Relaxed structures: Cu(001) on ZrO2(110) (polar orthorhombic hafnia structure)

The metal film is strained to fit the substrate, and the learned potential PET-MAD placed it. DFT then relaxed the substrate's upper half and the film's two nearest planes, with the rest of the film rigid.

The substrate's slab alone (24 O and 12 Zr atoms), relaxed in r2SCAN+rVV10:
36
Lattice="0 5.0843 0 -7.3076 0 0 0 0 27.9838" pbc="T T F"
O -2.486 1.207 5.5
O -6.895 3.432 5.522
O -2.376 3.839 5.686
Zr -4.077 0.017 5.941
O -5.995 0.846 6.035
Zr -0.707 5.009 5.969
O -4.48 3.279 6.818
Zr -2.503 2.534 7.251
Zr -6.332 2.565 7.267
O -0.806 1.271 7.598
O -3.681 0.742 7.717
O -0.748 3.832 7.718
O -5.965 1.263 9.092
O -3.103 3.255 9.13
O -5.863 3.813 9.201
Zr -0.378 0.022 9.422
Zr -4.197 5.067 9.591
O -2.206 0.711 10.001
O -0.691 3.253 10.467
Zr -6.017 2.525 10.867
Zr -2.528 2.566 11.035
O -7.113 0.713 11.326
O -4.351 1.271 11.256
O -4.25 3.806 11.364
O -2.158 1.292 12.739
O -6.529 3.287 12.742
O -2.101 3.815 12.859
Zr -3.882 0.025 13.191
Zr -0.403 5.077 13.206
O -5.734 0.74 13.638
O -4.218 3.392 14.424
Zr -2.199 2.47 14.488
Zr -6.135 2.56 14.518
O -0.53 1.299 14.771
O -3.321 0.894 14.935
O -0.42 3.751 14.958

The strained film alone (24 Cu atoms), relaxed in r2SCAN+rVV10:
24
Lattice="0 5.0843 0 -7.3076 0 0 0 0 27.9838" pbc="T T F"
Cu -5.948 1.255 17.152
Cu -3.512 1.255 17.152
Cu -1.076 1.255 17.152
Cu -5.948 3.798 17.152
Cu -3.512 3.798 17.152
Cu -1.076 3.798 17.152
Cu -7.167 2.526 18.919
Cu -4.731 2.526 18.919
Cu -2.295 2.526 18.919
Cu -7.167 5.069 18.919
Cu -4.731 5.069 18.919
Cu -2.295 5.069 18.919
Cu -5.95 1.257 20.757
Cu -3.514 1.257 20.757
Cu -1.078 1.257 20.757
Cu -5.95 3.799 20.757
Cu -3.514 3.799 20.757
Cu -1.078 3.799 20.757
Cu -7.168 2.528 22.537
Cu -4.732 2.528 22.537
Cu -2.296 2.528 22.537
Cu -7.168 5.07 22.537
Cu -4.732 5.07 22.537
Cu -2.296 5.07 22.537
